Relaxed structures: Pnma ScAlO3(001) on Fm-3m PbS(110)

2 cells of ScAlO3(001) on 3 of PbS(110), with [010] along [1-1-2]; the film is strained by +1.4% and −1.5% in the plane and +0.2% along its normal. The learned potential PET-MAD placed the film on the substrate, for up to three pairs of terminations. DFT then relaxed up to 6 Å on each side of the interface, with the rest of the substrate held and the rest of the film rigid, and the same atoms of each slab alone.

The interface (32 Al, 96 O, 33 Pb, 33 S and 32 Sc atoms), relaxed in r2SCAN+rVV10:
226
Lattice="4.2033 5.9444 0 -8.4066 5.9444 0 0 0 56" pbc="T T F"
Pb 0.002 0.223 7.07
S -0.003 2.885 7.145
Pb -4.202 6.167 7.07
Pb 0.002 6.167 7.07
S -4.206 8.829 7.145
S -0.003 8.829 7.145
S -6.305 5.978 8.92
S -2.101 5.978 8.92
S 2.102 5.978 8.92
Pb -2.104 3.016 8.988
Pb 2.099 3.016 8.988
Pb -2.104 8.96 8.988
Pb -0.002 0.081 11.29
S 0.002 2.871 11.318
Pb -4.205 6.025 11.29
Pb -0.002 6.025 11.29
S -4.201 8.815 11.318
S 0.002 8.815 11.318
Pb -2.102 2.972 13.313
Pb 2.102 2.972 13.313
S -6.305 5.944 13.313
S -2.102 5.944 13.313
S 2.102 5.944 13.313
Pb -2.102 8.917 13.313
Pb 0 0 15.415
S -4.203 2.972 15.415
S 0 2.972 15.415
Pb -4.203 5.944 15.415
Pb 0 5.944 15.415
S -4.203 8.917 15.415
Pb -2.102 2.972 17.517
Pb 2.102 2.972 17.517
S -6.305 5.944 17.517
S -2.102 5.944 17.517
S 2.102 5.944 17.517
Pb -2.102 8.917 17.517
Pb 0 0 19.618
S -4.203 2.972 19.618
S 0 2.972 19.618
Pb -4.203 5.944 19.618
Pb 0 5.944 19.618
S -4.203 8.917 19.618
Pb -2.102 2.972 21.72
Pb 2.102 2.972 21.72
S -6.305 5.944 21.72
S -2.102 5.944 21.72
S 2.102 5.944 21.72
Pb -2.102 8.917 21.72
Pb 0.019 6.005 23.719
S -0.112 8.884 23.721
S 0.2 2.932 23.834
Pb -4.287 5.986 23.781
S -4.216 8.869 23.834
Pb -4.156 11.852 23.826
Pb -2.093 2.975 25.767
S 2.079 5.935 25.913
S -6.36 5.968 25.9
S -2.053 5.949 26.015
Pb 2.06 2.968 26.054
Pb -2.173 8.946 26.178
S 0.196 8.695 27.747
S -0.277 3.039 27.805
Pb 0.007 6.018 27.811
Pb -4.085 5.81 27.912
Pb -0.178 0.381 28.041
S -3.854 8.504 28.464
O 2.739 4.415 29.975
O -3.259 4.745 29.995
O -1.355 7.106 29.994
O 1.066 1.554 30.062
O 2.717 6.912 30.186
Sc 0.342 8.541 30.404
O -1.339 9.699 30.446
Sc -5.592 8.461 30.575
Al -0.432 2.383 30.832
Sc -1.493 5.278 30.811
Al -2.551 8.307 30.775
Al 1.642 5.457 30.911
Al -4.697 5.301 31.036
Sc -4.012 11.569 31.039
O 0.281 4.121 31.131
O -3.986 7.032 31.21
O -2.055 3.048 31.661
O 0.577 6.719 31.731
O -3.71 9.611 31.702
O -6.29 5.834 31.832
O 0.011 1.511 32.393
O 2.653 5.25 32.415
O -1.766 8.056 32.457
O -4.173 4.607 32.574
O -6.028 8.557 32.639
O -1.765 5.533 32.753
Sc 2.316 7.158 33.204
Sc -1.911 9.991 33.159
Al -2.668 3.924 33.299
Al -6.815 6.896 33.289
Al -0.543 6.936 33.271
Al -4.759 9.853 33.291
Sc 0.777 3.726 33.417
Sc -3.412 6.727 33.373
O 0.68 8.269 33.864
O -3.514 11.214 33.876
O -1.118 3.363 34.207
O 0.474 5.634 34.215
O -3.755 8.616 34.244
O -5.309 6.447 34.273
O 0.987 1.932 34.791
O 2.542 4.138 34.792
O -1.616 7.12 34.835
O -3.187 4.869 34.865
O 2.79 6.779 35.172
O -1.413 9.751 35.172
Sc -1.324 5.229 35.651
Sc -5.527 8.201 35.651
Al -0.548 2.449 35.756
Al -4.751 5.421 35.756
Al 1.554 5.423 35.757
Al -2.65 8.395 35.757
Sc 0.23 8.589 35.864
Sc -3.974 11.561 35.864
O 0.317 4.066 36.341
O -3.886 7.038 36.341
O -2.094 2.997 36.702
O -6.298 5.969 36.702
O 0.524 6.689 36.704
O -3.68 9.662 36.704
O 0.007 1.511 37.279
O -4.196 4.484 37.279
O 2.627 5.203 37.277
O -1.577 8.175 37.277
O -1.785 5.55 37.641
O -5.989 8.522 37.641
Sc 2.33 7.102 38.12
Sc -1.873 10.074 38.12
Al -2.65 3.935 38.226
Al -6.853 6.907 38.226
Al -0.549 6.909 38.225
Al -4.752 9.881 38.225
Sc 0.777 3.742 38.328
Sc -3.426 6.714 38.328
O 0.688 8.266 38.809
O -3.515 11.238 38.809
O -1.102 3.389 39.17
O 0.48 5.642 39.172
O -5.305 6.361 39.17
O -3.723 8.614 39.172
O 0.999 1.902 39.746
O 2.58 4.155 39.743
O -3.205 4.874 39.746
O -1.623 7.127 39.743
O 2.79 6.779 40.106
O -1.413 9.751 40.106
Sc -1.324 5.229 40.585
Sc -5.527 8.201 40.585
Al -0.548 2.449 40.69
Al -4.751 5.421 40.69
Al 1.554 5.423 40.69
Al -2.65 8.395 40.69
Sc 0.23 8.589 40.797
Sc -3.974 11.561 40.797
O 0.317 4.066 41.275
O -3.886 7.038 41.275
O -2.094 2.997 41.636
O -6.298 5.969 41.636
O 0.524 6.689 41.638
O -3.68 9.662 41.638
O 0.007 1.511 42.213
O -4.196 4.484 42.213
O 2.627 5.203 42.211
O -1.577 8.175 42.211
O -1.785 5.55 42.574
O -5.989 8.522 42.574
Sc 2.33 7.102 43.053
Sc -1.873 10.074 43.053
Al -2.65 3.935 43.159
Al -6.853 6.907 43.159
Al -0.549 6.909 43.159
Al -4.752 9.881 43.159
Sc 0.777 3.742 43.261
Sc -3.426 6.714 43.261
O 0.688 8.266 43.742
O -3.515 11.238 43.742
O -1.1 3.419 44.104
O 0.455 5.621 44.104
O -5.304 6.392 44.104
O -3.749 8.594 44.104
O 0.993 1.94 44.664
O 2.549 4.14 44.666
O -3.21 4.912 44.664
O -1.654 7.112 44.666
O 2.795 6.772 45.029
O -1.408 9.744 45.029
Sc -1.305 5.213 45.465
Sc -5.508 8.185 45.465
Al -0.54 2.433 45.636
Al -4.743 5.405 45.636
Al 1.572 5.42 45.637
Al -2.632 8.392 45.637
Sc 0.216 8.598 45.765
Sc -3.987 11.57 45.765
O 0.297 4.082 46.234
O -3.906 7.054 46.234
O -2.069 3.062 46.471
O -6.272 6.035 46.471
O 0.472 6.654 46.474
O -3.731 9.627 46.474
O 0.049 1.474 47.153
O -4.155 4.446 47.153
O 2.671 5.184 47.155
O -1.532 8.156 47.155
Al -2.581 3.831 48.042
O -1.885 5.624 47.983
Al -6.784 6.803 48.042
Al -0.426 6.88 48.043
O -6.088 8.596 47.983
Al -4.63 9.853 48.043
Sc 0.575 3.888 48.232
Sc -3.628 6.861 48.232
Sc 2.333 7.099 48.171
Sc -1.87 10.072 48.171
O 0.639 8.299 48.595
O -3.564 11.271 48.595
O -1.126 3.091 48.912
O 0.756 5.756 48.914
O -5.33 6.063 48.912
O -3.447 8.728 48.914

The strained slab of Pnma ScAlO3(001) alone (32 Al, 96 O and 32 Sc atoms), relaxed in r2SCAN+rVV10:
160
Lattice="4.2033 5.9444 0 -8.4066 5.9444 0 0 0 32" pbc="T T F"
O 0.964 1.61 6.556
O 2.844 4.269 6.555
O -3.239 4.582 6.556
O -1.36 7.242 6.555
O 2.74 6.806 6.872
O -1.463 9.779 6.872
Sc -1.527 5.367 7.222
Sc -5.731 8.338 7.222
Sc 0.222 8.588 7.275
Sc -3.982 11.56 7.275
Al -0.482 2.344 7.426
Al -4.685 5.316 7.427
Al 1.671 5.387 7.426
Al -2.532 8.36 7.426
O 0.215 4.133 7.505
O -3.988 7.106 7.506
O -2.058 2.961 8.3
O -6.261 5.934 8.299
O 0.562 6.667 8.299
O -3.641 9.64 8.299
O 0.025 1.569 8.993
O -4.178 4.541 8.993
O 2.57 5.168 8.993
O -1.633 8.14 8.993
O -1.811 5.566 9.221
O -6.014 8.538 9.221
Sc 2.309 7.111 9.699
Sc -1.894 10.083 9.699
Al -2.647 3.917 9.818
Al -6.85 6.889 9.817
Al -0.535 6.904 9.817
Al -4.738 9.877 9.817
Sc 0.796 3.722 9.992
Sc -3.407 6.695 9.991
O 0.691 8.255 10.428
O -3.512 11.227 10.428
O -1.114 3.421 10.786
O 0.444 5.624 10.785
O -5.317 6.393 10.785
O -3.759 8.597 10.785
O 0.996 1.929 11.354
O 2.552 4.132 11.353
O -3.207 4.901 11.354
O -1.651 7.104 11.353
O 2.786 6.776 11.715
O -1.417 9.748 11.715
Sc -1.328 5.225 12.194
Sc -5.531 8.197 12.194
Al -0.552 2.445 12.299
Al -4.755 5.417 12.299
Al 1.549 5.42 12.299
Al -2.654 8.392 12.299
Sc 0.225 8.585 12.406
Sc -3.978 11.558 12.406
O 0.313 4.062 12.884
O -3.89 7.034 12.884
O -2.099 2.993 13.245
O -6.302 5.966 13.245
O 0.519 6.686 13.247
O -3.684 9.658 13.247
O 0.003 1.508 13.822
O -4.2 4.48 13.822
O 2.622 5.199 13.82
O -1.581 8.172 13.82
O -1.79 5.547 14.183
O -5.993 8.519 14.183
Sc 2.326 7.099 14.662
Sc -1.877 10.071 14.662
Al -2.654 3.931 14.768
Al -6.857 6.903 14.768
Al -0.553 6.906 14.767
Al -4.757 9.878 14.767
Sc 0.773 3.739 14.87
Sc -3.43 6.711 14.87
O 0.684 8.262 15.351
O -3.519 11.234 15.351
O -1.106 3.385 15.713
O 0.476 5.639 15.714
O -5.309 6.357 15.713
O -3.727 8.611 15.714
O 0.995 1.899 16.289
O 2.576 4.152 16.286
O -3.209 4.871 16.289
O -1.627 7.124 16.286
O 2.786 6.776 16.649
O -1.417 9.748 16.649
Sc -1.328 5.225 17.128
Sc -5.531 8.197 17.128
Al -0.552 2.445 17.233
Al -4.755 5.417 17.233
Al 1.549 5.42 17.233
Al -2.654 8.392 17.233
Sc 0.225 8.585 17.34
Sc -3.978 11.558 17.34
O 0.313 4.062 17.817
O -3.89 7.034 17.817
O -2.099 2.993 18.178
O -6.302 5.966 18.178
O 0.519 6.686 18.18
O -3.684 9.658 18.18
O 0.003 1.508 18.756
O -4.2 4.48 18.756
O 2.622 5.199 18.753
O -1.581 8.172 18.753
O -1.79 5.547 19.117
O -5.993 8.519 19.117
Sc 2.326 7.099 19.596
Sc -1.877 10.071 19.596
Al -2.654 3.931 19.702
Al -6.857 6.903 19.702
Al -0.553 6.906 19.701
Al -4.757 9.878 19.701
Sc 0.773 3.739 19.804
Sc -3.43 6.711 19.804
O 0.684 8.262 20.285
O -3.519 11.234 20.285
O -1.104 3.416 20.646
O 0.451 5.618 20.647
O -5.308 6.388 20.646
O -3.753 8.59 20.647
O 0.989 1.936 21.206
O 2.545 4.136 21.208
O -3.215 4.909 21.206
O -1.659 7.108 21.208
O 2.791 6.768 21.571
O -1.412 9.741 21.571
Sc -1.309 5.21 22.008
Sc -5.513 8.182 22.008
Al -0.544 2.429 22.179
Al -4.747 5.402 22.179
Al 1.567 5.417 22.18
Al -2.636 8.389 22.18
Sc 0.212 8.595 22.307
Sc -3.992 11.567 22.307
O 0.293 4.078 22.776
O -3.91 7.05 22.776
O -2.073 3.059 23.014
O -6.276 6.031 23.014
O 0.468 6.651 23.016
O -3.735 9.623 23.016
O 0.045 1.471 23.695
O -4.159 4.443 23.695
O 2.667 5.18 23.698
O -1.537 8.152 23.698
O -1.889 5.62 24.525
O -6.093 8.593 24.525
Al -2.585 3.827 24.585
Al -6.788 6.8 24.585
Al -0.43 6.877 24.585
Al -4.634 9.849 24.585
Sc 2.329 7.096 24.714
Sc -1.874 10.068 24.714
Sc 0.571 3.885 24.775
Sc -3.632 6.857 24.775
O 0.635 8.296 25.138
O -3.569 11.268 25.138
O -1.131 3.087 25.454
O 0.752 5.752 25.457
O -5.334 6.059 25.454
O -3.452 8.724 25.457
